Relaxed point defects in Lu2MoO6 (C2/c)

Each is one defect in a periodic cell, named by the atoms that it adds and removes. Nearby atoms may have rearranged, and its site needn't be the most stable one. Unless it was free, the lattice is the bulk crystal's, which may come from another functional.

O in place of one Lu atom (Lu15Mo8O49, charge -5), loosely relaxed in r2SCAN:
72
Lattice="6.4243 5.4325 4.9706 -6.4243 5.4325 -4.9706 -3.3617 0 9.9644" pbc="T T T"
Lu -4.682 3.965 -3.237
O -5.681 5.4 -2.003
O -3.142 6.17 -1.608
O -3.198 3.33 -1.348
O -1.492 8.051 -0.752
Lu -5.154 6.792 -0.529
O -0.989 2.526 -0.382
O -1.302 5.065 0.065
Mo -2.602 3.935 0.27
O -6.717 5.62 0.422
O -4.113 4.825 0.66
Lu -0.419 1.057 1.245
O -0.418 9.42 1.244
O -4.223 7.606 1.332
O -2.371 3.013 1.84
Lu -6.075 4.103 1.908
Mo 1.762 3.939 2.217
O 0.461 5.067 2.424
O -2.327 8.304 2.647
O -2.37 5.599 2.682
O 0.151 2.53 2.87
O -7.697 5.061 2.884
Mo -3.52 6.896 2.92
O -5.114 5.9 3.133
O 0.656 8.059 3.246
Lu -1.032 9.734 3.626
Lu -1.311 3.884 3.681
O -5.007 3.164 3.809
O 2.362 3.331 3.832
O 2.3 6.173 4.091
Lu -6.853 6.628 4.345
O 4.839 5.396 4.491
O -2.705 2.421 4.59
Mo 0.851 6.985 4.65
O -3.527 7.45 4.658
O -0.458 5.74 4.847
O -3.035 4.916 5.153
O -8.442 5.672 5.315
O -0.756 8.312 5.347
Mo -4.402 3.829 5.386
O -0.185 2.982 5.525
Lu 3.848 3.957 5.729
O -5.79 4.872 5.765
Lu -2.1 1.018 6.228
Lu -2.103 6.82 6.225
O 1.582 7.612 6.197
O -5.785 7.617 6.258
O 1.587 4.865 6.687
O -4.009 2.983 6.933
Mo 0.192 3.835 7.072
O 4.241 5.667 7.137
O -3.447 8.312 7.107
O -1.176 4.922 7.301
O -3.746 5.741 7.605
Mo -5.054 6.986 7.804
O -0.679 7.453 7.793
O -1.493 2.425 7.863
Lu 2.655 6.624 8.109
O 0.807 3.167 8.642
Lu -2.891 3.886 8.773
Lu -3.167 9.733 8.829
O 0.912 5.895 9.313
Mo -0.678 6.9 9.528
O 3.498 5.061 9.571
O -1.832 5.607 9.771
O -1.866 8.309 9.813
Lu 1.875 4.103 10.544
O -1.828 3.018 10.612
O 0.046 7.617 11.107
O -0.088 4.832 11.791
O 2.517 5.62 12.031
Lu 0.954 6.79 12.979

O in place of one Lu atom (Lu15Mo8O49, charge +2, atomic moments summing to 0.9 μB), loosely relaxed in r2SCAN:
72
Lattice="6.4243 5.4325 4.9706 -6.4243 5.4325 -4.9706 -3.3617 0 9.9644" pbc="T T T"
Lu -4.342 4.037 -3.041
O -5.79 5.013 -1.917
O -3.206 5.892 -1.864
O -3.542 3.034 -1.116
O -1.587 7.83 -0.693
O -1.181 2.722 -0.452
Lu -5.185 6.486 -0.519
O -1.393 5.189 0.067
Mo -2.585 3.868 0.303
O -4.127 4.854 0.648
O -6.801 5.652 0.663
Lu -0.495 6.919 1.227
O -4.172 7.619 1.231
O -0.729 1.347 1.794
O -2.48 3.229 1.963
Mo 1.854 3.935 2.025
Lu -5.932 4.114 1.952
O -1.952 8.466 2.035
O 0.373 4.87 2.33
O -2.141 5.888 2.603
O -0.229 2.121 2.803
Mo -3.464 7.039 2.814
O 0.536 7.72 3.051
O -4.901 6.023 3.219
O -7.634 5.188 3.37
O 2.195 3.047 3.549
O -4.981 3.233 3.835
Lu -1.338 4.049 3.755
Lu -1.192 9.626 3.784
O 2.307 5.845 4.196
Lu -6.667 6.935 4.383
O -3.108 7.893 4.374
O 4.873 5.143 4.511
O -2.704 2.6 4.615
Mo 0.995 6.97 4.633
O -8.214 5.465 4.771
O -0.33 5.803 4.894
O -2.954 5.135 5.063
Mo -4.28 3.966 5.351
Lu 3.356 4.04 5.377
O -0.594 8.353 5.427
O -0.089 3.15 5.472
O -5.704 4.955 5.744
Lu -2.168 1.242 6.215
Lu -2.039 6.934 6.23
O 1.628 7.614 6.231
O -5.809 7.709 6.28
O 1.711 4.916 6.76
O -3.974 3.04 6.868
O -3.524 8.283 7.022
Mo 0.191 3.966 7.058
O 4.623 6.047 7.162
O -1.09 5.139 7.38
O -3.754 5.747 7.561
Mo -5.13 6.869 7.748
O -1.372 2.594 7.806
Lu 2.641 6.824 8.107
O -0.986 7.805 8.114
O 0.939 3.253 8.592
Lu -2.917 3.928 8.729
Lu -3.241 9.572 8.747
O 0.768 6.009 9.281
O 3.455 5.278 9.436
Mo -0.73 6.929 9.658
O -2.007 5.697 9.937
O -2.382 8.279 10.365
O -1.798 2.974 10.514
Lu 1.936 4.194 10.5
O -0.044 7.662 11.177
O -0.065 4.909 11.733
O 2.592 5.634 12.048
Lu 0.978 6.688 13.107

O in place of one Lu atom (Lu15Mo8O49, charge -2, atomic moments summing to 0.9 μB), loosely relaxed in r2SCAN:
72
Lattice="6.4243 5.4325 4.9706 -6.4243 5.4325 -4.9706 -3.3617 0 9.9644" pbc="T T T"
Lu -4.363 4.092 -3.124
O -5.85 5.262 -2.067
O -3.225 6.058 -1.781
O -3.142 3.323 -1.286
O -1.556 8.08 -0.874
Lu -5.136 6.689 -0.584
O -0.973 2.532 -0.395
O -1.319 5.087 0.071
Mo -2.592 3.943 0.326
O -6.744 5.633 0.42
O -4.131 4.852 0.676
Lu -0.457 1.144 1.247
O -3.869 7.658 1.311
O -1.213 8.663 1.578
O -2.312 2.939 1.837
Lu -6.071 4.087 1.916
Mo 1.748 3.922 2.174
O 0.476 5.063 2.429
O -2.383 5.452 2.602
O -1.562 7.823 2.568
Mo -3.542 6.735 2.83
O 0.164 2.496 2.891
O -7.663 5.146 2.894
O -5.127 5.948 3.129
O 0.897 7.98 3.243
Lu -1.247 3.884 3.718
O -4.963 3.215 3.773
O 2.324 3.245 3.782
Lu -1.146 9.777 3.786
O 2.433 6.005 4.288
O -3.25 7.666 4.323
Lu -6.952 6.682 4.397
O -2.69 2.507 4.606
O 5.048 5.287 4.569
Mo 0.932 6.957 4.651
O -0.422 5.76 4.817
O -3.081 5.081 5.08
Mo -4.35 3.881 5.344
O -0.67 8.305 5.343
Lu 3.445 4.241 5.443
O -8.497 5.615 5.387
O -0.082 2.96 5.611
O -5.801 4.865 5.722
Lu -2.09 6.884 6.196
O -5.774 7.624 6.175
O 1.606 7.622 6.209
Lu -2.11 1.11 6.251
O 1.549 4.879 6.727
O -3.995 3.037 6.892
O -3.465 8.345 6.966
Mo 0.106 3.895 7.141
O 4.217 5.549 7.091
O -1.244 5.02 7.301
O -3.771 5.792 7.59
Mo -5.117 6.978 7.747
O -1.508 2.51 7.871
O -0.861 7.642 7.921
Lu 2.651 6.669 8.105
O 0.775 3.205 8.667
Lu -3.041 9.695 8.695
Lu -2.936 3.96 8.753
O 0.814 5.999 9.289
O 3.445 5.158 9.571
Mo -0.776 6.967 9.623
O -1.874 5.631 9.844
O -2.034 8.341 10.106
Lu 1.793 4.197 10.539
O -1.857 3.001 10.587
O 0.026 7.616 11.187
O -0.084 4.818 11.832
O 2.528 5.658 12.033
Lu 0.987 6.754 13.032

O in place of one Lu atom (Lu15Mo8O49, charge -4, atomic moments summing to 0.8 μB), loosely relaxed in r2SCAN:
72
Lattice="6.4243 5.4325 4.9706 -6.4243 5.4325 -4.9706 -3.3617 0 9.9644" pbc="T T T"
Lu -4.553 3.999 -3.199
O -5.758 5.381 -2.062
O -3.177 6.152 -1.64
O -3.185 3.333 -1.357
O -1.524 8.057 -0.741
Lu -5.173 6.765 -0.543
O -0.99 2.553 -0.417
O -1.314 5.087 0.063
Mo -2.599 3.944 0.264
O -6.725 5.611 0.42
O -4.123 4.81 0.656
Lu -0.421 1.21 1.245
O -0.42 9.289 1.242
O -4.244 7.58 1.315
O -2.336 2.999 1.82
Lu -6.074 4.098 1.914
Mo 1.761 3.949 2.223
O 0.475 5.09 2.427
O -2.333 8.319 2.572
O -2.374 5.603 2.671
O 0.151 2.555 2.905
O -7.69 5.074 2.895
Mo -3.528 6.895 2.907
O -5.112 5.903 3.151
O 0.686 8.061 3.23
Lu -1.319 3.906 3.7
Lu -1.065 9.718 3.657
O -4.99 3.159 3.799
O 2.349 3.334 3.842
O 2.336 6.155 4.126
Lu -6.88 6.616 4.359
O -2.703 2.431 4.58
O 4.918 5.379 4.552
Mo 0.869 6.985 4.639
O -3.492 7.487 4.628
O -0.436 5.742 4.847
O -3.039 4.937 5.149
O -8.498 5.65 5.346
O -0.743 8.3 5.347
Mo -4.392 3.829 5.374
O -0.198 2.979 5.543
Lu 3.716 3.992 5.689
O -5.811 4.843 5.763
Lu -2.101 1.034 6.226
Lu -2.102 6.829 6.225
O 1.583 7.601 6.197
O -5.786 7.605 6.257
O 1.61 4.838 6.69
O -3.997 2.98 6.914
Mo 0.186 3.833 7.082
O 4.296 5.647 7.106
O -3.459 8.3 7.106
O -1.168 4.94 7.305
O -3.766 5.743 7.607
Mo -5.072 6.984 7.814
O -0.712 7.49 7.824
O -1.496 2.433 7.872
Lu 2.679 6.615 8.094
O 0.791 3.159 8.653
Lu -2.882 3.908 8.755
Lu -3.135 9.717 8.797
O 0.909 5.9 9.295
Mo -0.67 6.898 9.543
O 3.491 5.073 9.558
O -1.827 5.609 9.783
O -1.863 8.322 9.886
Lu 1.874 4.098 10.538
O -1.863 3.004 10.633
O 0.063 7.588 11.127
O -0.078 4.818 11.797
O 2.525 5.61 12.033
Lu 0.973 6.764 12.993

O in place of one Mo atom (Lu16Mo7O49, charge -2), loosely relaxed in r2SCAN:
72
Lattice="6.4243 5.4325 4.9706 -6.4243 5.4325 -4.9706 -3.3617 0 9.9644" pbc="T T T"
Lu -4.282 4.178 -3.083
O -5.882 5.212 -2.123
O -3.222 5.851 -1.824
O -3.169 3.19 -1.252
Lu -5.14 6.724 -0.701
O -1.363 7.821 -0.488
O -0.912 2.555 -0.353
O -1.313 5.077 0.215
Mo -2.638 3.9 0.329
O -6.719 5.709 0.369
O -4.143 4.796 0.651
O -4.11 7.649 1.159
Lu -0.385 1.185 1.308
Lu -0.377 6.914 1.363
O -2.431 2.966 1.849
O 2.148 3.968 1.822
Lu -6.089 4.111 1.806
O -1.892 8.289 2.17
O -2.33 5.696 2.573
O -7.625 5.213 2.848
Mo -3.524 6.976 2.764
O 0.291 5.502 2.883
O 0.057 2.485 3.02
O -5.017 6.034 3.086
O 0.697 7.988 3.236
O 3.027 2.944 3.5
O -4.948 3.225 3.623
Lu -1.229 9.741 3.737
Lu -1.161 4.02 3.752
O 2.559 5.852 4.207
Lu -6.86 6.694 4.3
Mo 0.954 6.649 4.414
O -3.323 7.802 4.362
O -2.762 2.581 4.593
O 5.168 5.235 4.569
O -3.078 5.147 5.095
Mo -4.288 3.867 5.235
O -0.453 5.723 5.21
O -8.394 5.719 5.395
Lu 3.606 4.106 5.498
O -0.969 8.459 5.477
O -5.818 4.757 5.552
O -0.251 3.066 5.688
O 1.473 7.48 5.987
O -5.721 7.524 6.095
Lu -2.095 1.164 6.206
Lu -2.187 6.937 6.281
O 1.616 4.86 6.748
O -4.076 3.083 6.862
O 4.252 5.623 7.006
Mo 0.067 4.051 7.135
O -3.645 8.379 7.115
O -1.297 5.159 7.54
O -3.953 5.856 7.677
Mo -5.309 7.098 7.818
O -1.603 2.563 7.929
Lu 2.669 6.718 7.968
O -1.09 7.84 8.166
O 0.738 3.253 8.604
Lu -3.006 4.055 8.707
Lu -2.91 9.673 8.74
O 0.72 6.002 9.191
O 3.402 5.264 9.486
Mo -0.766 6.898 9.673
O -2.11 5.775 9.98
O -2.295 8.339 10.434
Lu 1.894 4.118 10.464
O -1.605 3.224 10.724
O -0.053 7.544 11.206
O -0.127 4.738 11.489
O 2.517 5.651 11.965
Lu 1.088 6.721 13.098

O in place of one Mo atom (Lu16Mo7O49, charge -4), loosely relaxed in r2SCAN:
72
Lattice="6.4243 5.4325 4.9706 -6.4243 5.4325 -4.9706 -3.3617 0 9.9644" pbc="T T T"
Lu -4.24 4.231 -3.034
O -5.885 5.218 -2.106
O -3.236 5.858 -1.753
O -3.18 3.191 -1.264
Lu -5.131 6.766 -0.713
O -0.954 2.556 -0.357
O -1.194 7.886 -0.442
Mo -2.65 3.88 0.335
O -1.358 5.084 0.279
O -6.709 5.689 0.384
O -4.173 4.724 0.697
O -4.078 7.571 1.186
Lu -0.394 1.182 1.294
Lu -0.34 6.94 1.371
O -2.427 2.928 1.849
Lu -6.13 4.097 1.859
O -1.892 8.252 2.224
O -2.399 5.635 2.657
Mo -3.558 6.945 2.825
O -7.662 5.2 2.884
O 0.238 5.525 2.946
O 0.065 2.496 2.966
O -5.078 6.054 3.146
O 0.685 7.99 3.323
O 3.024 2.883 3.624
O -4.886 3.281 3.604
Lu -1.163 3.996 3.762
Lu -1.215 9.717 3.761
O 2.572 5.852 4.173
Lu -6.931 6.812 4.337
Mo 0.959 6.607 4.437
O -3.343 7.771 4.419
O -2.742 2.557 4.607
O 5.178 5.233 4.562
O -3.073 5.132 5.167
Mo -4.304 3.872 5.258
O -0.441 5.666 5.304
O -8.398 5.713 5.421
Lu 3.662 4.018 5.495
O -1.008 8.448 5.534
O -0.153 3.059 5.608
O -5.815 4.771 5.576
O 1.457 7.44 6.016
O -5.74 7.553 6.135
Lu -2.106 1.112 6.204
Lu -2.233 6.93 6.386
O 1.677 4.821 6.682
O -4.081 3.073 6.872
O 4.285 5.592 7.016
Mo 0.082 4.069 7.067
O -3.664 8.42 7.141
O -1.294 5.141 7.572
O -4.012 5.902 7.733
O -1.577 2.566 7.771
Mo -5.379 7.216 7.901
Lu 2.694 6.709 7.957
O -1.097 7.791 8.246
O 0.781 3.27 8.524
Lu -3.004 4.072 8.701
Lu -2.889 9.594 8.835
O 0.791 6.063 9.049
O 3.402 5.228 9.477
Mo -0.724 6.79 9.749
O -2.246 5.868 9.934
O -1.568 3.274 10.192
Lu 1.849 4.125 10.478
O -2.218 8.347 10.562
O -0.184 4.952 11.09
O 0.048 7.562 11.178
O -1.252 4.024 11.39
O 2.498 5.658 11.946
Lu 1.094 6.721 13.086

O in place of one Mo atom (Lu16Mo7O49, charge -6), loosely relaxed in r2SCAN:
72
Lattice="6.4243 5.4325 4.9706 -6.4243 5.4325 -4.9706 -3.3617 0 9.9644" pbc="T T T"
Lu -4.257 4.157 -3.063
O -5.853 5.257 -2.168
O -3.248 5.851 -1.827
O -3.229 3.239 -1.307
Lu -5.122 6.766 -0.74
O -1.188 7.944 -0.498
O -1.199 2.556 -0.312
Mo -2.612 3.862 0.313
O -1.319 5.105 0.282
O -6.692 5.6 0.33
O -4.18 4.697 0.658
Lu -0.209 1.259 1.174
O -4.086 7.555 1.178
Lu -0.287 6.936 1.32
Lu -6.087 4.034 1.814
O -2.491 3.007 1.906
O 2.282 4.719 2.103
O -1.868 8.24 2.154
O -2.463 5.605 2.661
O -7.622 5.175 2.823
Mo -3.596 6.92 2.809
O -0.007 2.461 2.993
O 0.04 5.654 3.064
O -5.112 6.049 3.132
O 0.717 8.049 3.184
Lu -1.173 9.736 3.649
O 2.97 2.822 3.667
O -4.958 3.256 3.684
Lu -1.196 3.972 3.776
O 2.384 6.033 4.303
Lu -7.027 6.829 4.361
O -3.346 7.755 4.392
O 5.138 5.269 4.544
Mo 0.779 6.776 4.525
O -2.769 2.526 4.629
O -3.09 5.075 5.184
Mo -4.346 3.827 5.334
O -8.385 5.486 5.343
O -0.828 8.238 5.305
O -0.448 5.598 5.436
Lu 3.649 4.043 5.483
O -0.072 3.068 5.553
O -5.777 4.825 5.648
O -5.773 7.585 6.118
Lu -2.038 1.082 6.154
O 1.423 7.459 6.196
Lu -2.268 6.861 6.332
O 1.7 4.758 6.782
O -4.065 3.078 6.969
O 4.324 5.629 6.998
O -3.579 8.429 7.035
Mo 0.04 4.056 7.062
O -1.453 2.613 7.611
O -1.327 5.147 7.644
O -3.987 5.96 7.744
Lu 2.719 6.689 7.943
Mo -5.397 7.22 7.875
O -1.059 7.815 8.064
O 0.702 3.327 8.613
Lu -2.951 9.655 8.731
Lu -2.923 3.928 8.815
O 0.783 6.008 9.148
O 3.448 5.186 9.485
Mo -0.729 6.9 9.604
O -2.035 5.761 10.019
O -2.064 2.667 10.197
O -2.179 8.277 10.409
Lu 1.825 4.152 10.489
O 0.107 7.652 11.054
O 0.306 4.943 11.826
O 2.65 5.717 12.028
Lu 0.974 6.675 12.995

O in place of one Mo atom (Lu16Mo7O49, charge -3, atomic moments summing to 0.9 μB), loosely relaxed in r2SCAN:
72
Lattice="6.4243 5.4325 4.9706 -6.4243 5.4325 -4.9706 -3.3617 0 9.9644" pbc="T T T"
Lu -4.246 4.216 -3.052
O -5.883 5.21 -2.12
O -3.207 5.822 -1.766
O -3.18 3.177 -1.244
Lu -5.121 6.739 -0.718
O -1.201 7.868 -0.466
O -0.925 2.56 -0.366
Mo -2.64 3.903 0.328
O -1.308 5.077 0.254
O -6.718 5.708 0.371
O -4.154 4.773 0.674
O -4.11 7.615 1.193
Lu -0.396 1.186 1.3
Lu -0.33 6.941 1.357
O 2.098 3.983 1.635
O -2.435 2.946 1.836
Lu -6.119 4.114 1.823
O -1.881 8.256 2.194
O -2.358 5.658 2.602
Mo -3.536 6.949 2.792
O -7.644 5.227 2.862
O 0.28 5.508 2.895
O 0.053 2.485 2.993
O -5.043 6.034 3.123
O 0.7 7.984 3.267
O 3.007 2.846 3.606
O -4.937 3.233 3.615
Lu -1.225 9.733 3.743
Lu -1.156 4.013 3.751
O 2.571 5.83 4.203
Lu -6.892 6.745 4.318
Mo 0.962 6.619 4.413
O -3.336 7.789 4.383
O -2.757 2.577 4.588
O 5.178 5.238 4.563
O -3.078 5.144 5.112
Mo -4.294 3.869 5.238
O -0.451 5.703 5.235
O -8.396 5.729 5.412
Lu 3.657 4.025 5.473
O -5.82 4.756 5.549
O -1.01 8.467 5.506
O -0.22 3.065 5.661
O 1.452 7.46 5.991
O -5.734 7.526 6.121
Lu -2.1 1.157 6.203
Lu -2.233 6.932 6.315
O 1.629 4.842 6.737
O -4.075 3.081 6.857
O 4.266 5.598 7.004
Mo 0.063 4.059 7.112
O -3.659 8.403 7.118
O -1.301 5.164 7.539
O -3.985 5.879 7.711
O -1.606 2.575 7.875
Lu 2.679 6.704 7.948
Mo -5.364 7.183 7.889
O -1.101 7.865 8.177
O 0.732 3.268 8.591
Lu -3.021 4.088 8.695
Lu -2.903 9.644 8.775
O 0.728 6.032 9.145
O 3.399 5.253 9.475
Mo -0.748 6.916 9.68
O -2.117 5.823 9.959
O -1.625 3.266 10.484
Lu 1.886 4.108 10.461
O -2.213 8.363 10.479
O -0.002 7.535 11.208
O -0.145 4.748 11.403
O 2.505 5.656 11.947
Lu 1.093 6.721 13.097

O in place of one Mo atom (Lu16Mo7O49, charge -5, atomic moments summing to 0.8 μB), loosely relaxed in r2SCAN:
72
Lattice="6.4243 5.4325 4.9706 -6.4243 5.4325 -4.9706 -3.3617 0 9.9644" pbc="T T T"
Lu -4.259 4.151 -3.059
O -5.839 5.265 -2.153
O -3.231 5.841 -1.805
O -3.249 3.231 -1.28
O -3.437 8.26 -1.273
Lu -5.126 6.779 -0.72
O -1.177 7.93 -0.505
O -1.192 2.576 -0.304
Mo -2.624 3.886 0.325
O -1.324 5.114 0.272
O -6.703 5.629 0.336
O -4.178 4.747 0.657
Lu -0.195 1.26 1.185
O -4.114 7.601 1.212
Lu -0.344 6.941 1.329
Lu -6.089 4.058 1.804
O -2.499 3.035 1.916
O 2.319 4.423 2.045
O -1.869 8.271 2.154
O -2.432 5.654 2.643
O -7.643 5.172 2.814
Mo -3.607 6.933 2.818
O 0.013 2.485 2.988
O 0.101 5.631 3.016
O -5.101 6.024 3.139
O 0.713 8.036 3.182
O -4.976 3.237 3.69
Lu -1.173 9.754 3.654
Lu -1.199 3.984 3.76
O 2.425 5.979 4.288
Lu -7.022 6.809 4.359
O -3.351 7.77 4.398
O 5.149 5.273 4.533
Mo 0.818 6.751 4.49
O -2.771 2.542 4.624
O -3.088 5.092 5.162
Mo -4.332 3.836 5.322
O -8.38 5.467 5.346
O -0.832 8.271 5.317
O -0.443 5.634 5.379
O -0.087 3.085 5.549
Lu 3.645 4.071 5.494
O -5.772 4.821 5.649
O 1.453 7.473 6.13
Lu -2.066 1.086 6.156
O -5.771 7.592 6.15
Lu -2.245 6.885 6.304
O 1.677 4.799 6.803
O -4.067 3.08 6.958
O 4.329 5.661 6.993
O -3.576 8.434 7.032
Mo 0.042 4.046 7.069
O -1.459 2.598 7.62
O -1.315 5.139 7.606
O -3.983 5.951 7.745
Lu 2.715 6.701 7.934
Mo -5.384 7.176 7.885
O -1.077 7.792 8.096
O 0.706 3.305 8.612
Lu -2.945 9.637 8.741
Lu -2.913 3.912 8.815
O 0.756 6.011 9.2
O 3.434 5.196 9.466
Mo -0.744 6.905 9.644
O -2.012 5.722 10.046
O -2.051 2.656 10.195
O -2.182 8.252 10.421
Lu 1.845 4.147 10.475
O 0.089 7.645 11.096
O 0.193 4.957 11.808
O 2.583 5.71 11.984
Lu 1.008 6.718 13.037

Lu in place of one O atom (Lu17Mo8O47, charge +1), loosely relaxed in r2SCAN:
72
Lattice="6.4243 5.4325 4.9706 -6.4243 5.4325 -4.9706 -3.3617 0 9.9644" pbc="T T T"
Lu -4.341 4.211 -3.11
O -5.935 5.389 -2.103
O -3.264 5.987 -1.806
O -3.189 3.242 -1.347
O -1.602 7.823 -0.562
Lu -5.04 6.525 -0.391
O -0.951 2.493 -0.32
O -1.486 5.135 0.182
Mo -2.893 3.675 0.347
O -6.745 5.562 0.388
O -4.149 4.952 0.889
Lu -0.527 0.854 1.089
Lu -0.313 3.883 1.316
Lu -0.436 6.953 1.283
O -4.266 7.762 1.414
Lu -6.025 4.104 1.871
O -1.907 8.277 2.108
O -2.028 2.949 2.167
Mo 2.264 3.964 2.196
O 0.663 5.273 2.561
O -2.144 5.751 2.741
O -7.54 5.178 2.917
Mo -3.471 6.948 2.886
O 0.692 7.944 3.112
O -4.942 6.041 3.275
O -4.971 3.264 3.697
Lu -1.225 9.672 3.744
O 2.093 3.091 3.758
Lu -1.57 4.049 4.13
O 2.517 5.935 4.219
Lu -6.907 6.72 4.425
O -3.201 7.82 4.429
O 5.077 5.091 4.515
Mo 0.983 6.869 4.528
O -2.859 2.491 4.761
O -0.363 5.768 4.963
O -3.145 5.048 5.216
O -8.467 5.558 5.328
Mo -4.523 3.826 5.364
O -0.635 8.256 5.404
O -0.169 2.964 5.498
Lu 3.431 4.113 5.568
O -5.818 5.05 5.721
O 1.889 7.788 5.936
Lu -2.037 1.063 6.231
Lu -2.108 6.889 6.241
O -6.005 7.939 6.486
O 1.545 4.946 6.716
O -4.127 3.038 6.977
O 4.184 5.521 7.031
Mo 0.196 3.839 7.088
O -3.591 8.271 7.063
O -1.164 4.996 7.3
O -3.821 5.803 7.623
O -1.436 2.486 7.797
Mo -5.153 6.968 7.858
Lu 2.736 6.716 8.059
O -1.06 7.751 8.098
Lu -2.834 3.931 8.477
O 0.778 3.249 8.694
Lu -2.864 9.624 8.671
O 0.753 6.031 9.138
O 3.436 5.203 9.523
Mo -0.735 6.888 9.637
O -2.082 5.7 9.828
O -2.309 8.252 10.395
O -1.86 3.018 10.579
Lu 1.872 4.197 10.554
O 0.127 7.881 10.951
O 0.016 5.274 11.526
O 2.649 5.6 12.072
Lu 1.075 6.729 12.978

Lu in place of one O atom (Lu17Mo8O47, charge +3), loosely relaxed in r2SCAN:
72
Lattice="6.4243 5.4325 4.9706 -6.4243 5.4325 -4.9706 -3.3617 0 9.9644" pbc="T T T"
Lu -4.227 3.987 -3.118
O -3.271 6.018 -1.72
O -3.254 3.252 -1.247
O -1.525 7.846 -0.552
O -1 2.611 -0.445
Lu -5.301 6.753 -0.108
O -1.386 5.202 0.033
Mo -2.632 3.972 0.295
O -6.831 5.447 0.373
O -4.141 4.866 0.704
Lu -0.85 1.21 1.148
Lu -0.414 6.969 1.286
O -4.29 7.76 1.47
O -2.264 2.992 1.797
Lu -6.063 4.04 1.985
Lu 1.913 1.946 2.096
O -1.997 8.188 2.125
Mo 1.87 4.684 2.234
O 0.098 5.07 2.341
O -2.321 5.642 2.586
Mo -3.466 6.904 2.913
O -7.603 5.094 3.044
O 0.004 1.909 3.068
O 0.554 8.188 3.109
O -4.975 5.927 3.155
O 2.216 3.415 3.729
Lu -1.23 3.821 3.736
O 2.147 6.083 3.747
O -4.994 3.131 3.757
Lu -1.477 9.512 3.847
Lu -6.758 6.596 4.303
O -3.119 7.747 4.478
O -2.742 2.454 4.555
O 4.93 5.254 4.551
Mo 0.84 7.052 4.632
O -0.408 5.772 4.845
O -2.988 4.999 5.06
Mo -4.291 3.816 5.309
O -0.665 8.23 5.467
O -0.242 2.956 5.629
Lu 3.428 4.055 5.562
O -5.73 4.855 5.692
O -8.528 5.761 5.793
O 1.754 7.574 6.074
Lu -2.121 1.136 6.228
Lu -2.058 6.743 6.266
O -5.781 7.528 6.338
O 1.529 4.879 6.707
O -3.926 2.965 6.854
O 4.19 5.445 7.137
Mo 0.171 3.833 7.192
O -3.571 8.201 7.185
O -1.142 5 7.47
O -3.701 5.671 7.629
O -1.428 2.433 7.915
Mo -4.978 6.871 7.896
Lu 2.62 6.609 8.094
O -1.007 7.706 8.065
O 0.851 3.146 8.73
Lu -2.794 3.9 8.811
Lu -3.039 9.689 8.757
O 0.736 5.917 9.213
O 3.319 5.15 9.601
Mo -0.663 6.93 9.63
O -1.975 5.806 10.116
O -2.291 8.341 10.353
O -1.732 3.383 10.63
Lu 1.813 4.087 10.633
O 0.108 7.777 11.06
O 0.18 5.117 11.677
O 2.665 5.582 12.11
Lu 1.091 6.774 12.932

Lu in place of one O atom (Lu17Mo8O47, charge +5), loosely relaxed in r2SCAN:
72
Lattice="6.4243 5.4325 4.9706 -6.4243 5.4325 -4.9706 -3.3617 0 9.9644" pbc="T T T"
Lu -4.169 3.968 -3.127
O -3.31 6.083 -1.706
O -3.174 3.29 -1.267
O -1.564 7.864 -0.58
O -0.961 2.617 -0.379
Lu -5.29 6.665 -0.107
O -1.346 5.189 0.095
Mo -2.596 3.962 0.314
O -6.844 5.401 0.353
O -4.133 4.802 0.695
Lu -0.898 1.19 1.187
Lu -0.413 7.014 1.219
O -4.154 7.702 1.351
O -2.287 2.957 1.833
Lu -6.062 3.987 1.942
Lu 1.888 1.776 1.977
O -1.936 8.211 2.131
Mo 1.9 4.664 2.364
O 0.265 5.369 2.527
O -2.241 5.627 2.581
Mo -3.411 6.889 2.851
O -7.591 5.101 2.977
O -4.924 5.898 3.039
O 0.067 1.922 3.063
O 0.627 8.123 3.148
O 2.251 3.421 3.604
O -5.026 3.103 3.772
Lu -1.298 3.786 3.776
O 2.312 6.061 3.923
Lu -1.516 9.507 3.875
Lu -6.639 6.531 4.218
O -3.131 7.729 4.433
O -2.763 2.447 4.59
O 4.958 5.251 4.575
Mo 0.82 6.988 4.607
O -0.388 5.705 4.927
O -3.019 4.983 5.042
Mo -4.316 3.797 5.318
O -0.674 8.17 5.414
Lu 3.452 4.085 5.606
O -0.238 2.887 5.671
O -5.742 4.882 5.673
O -8.546 5.718 5.695
O 1.677 7.526 6.067
Lu -2.088 6.733 6.235
Lu -2.107 1.12 6.264
O -5.859 7.597 6.292
O 1.516 4.835 6.703
O -3.934 3.008 6.897
Mo 0.129 3.836 7.197
O 4.149 5.436 7.165
O -3.624 8.213 7.161
O -1.204 4.993 7.445
O -3.806 5.677 7.613
Mo -4.987 6.953 7.848
O -1.455 2.446 8.018
O -1.02 7.73 8.016
Lu 2.585 6.605 8.114
O 0.867 3.124 8.691
Lu -2.832 3.94 8.793
Lu -3.01 9.733 8.765
O 0.692 5.872 9.204
O 3.299 5.163 9.622
Mo -0.675 6.956 9.581
O -2.018 5.855 9.969
O -2.272 8.355 10.353
Lu 1.767 4.145 10.613
O -1.874 3.578 10.916
O 0.131 7.778 11.031
O 0.089 5.24 11.699
O 2.633 5.586 12.108
Lu 1.129 6.823 12.983
